Relaxed structures: bilayer Mg2Al2Te5

The layers stand free in vacuum.

One layer alone (2 Al, 2 Mg and 5 Te atoms), relaxed in r2SCAN+rVV10:
9
Lattice="4.2133 0 0 -2.1067 3.6488 0 0 0 48.6" pbc="T T F"
Te 2.107 1.216 26.088
Al 0 2.433 27.268
Te 0 2.433 29.785
Mg 2.107 1.216 31.307
Te 0 0 33.036
Mg 0 2.433 34.766
Te 2.107 1.216 36.287
Al 2.107 1.216 38.805
Te 0 2.433 39.985
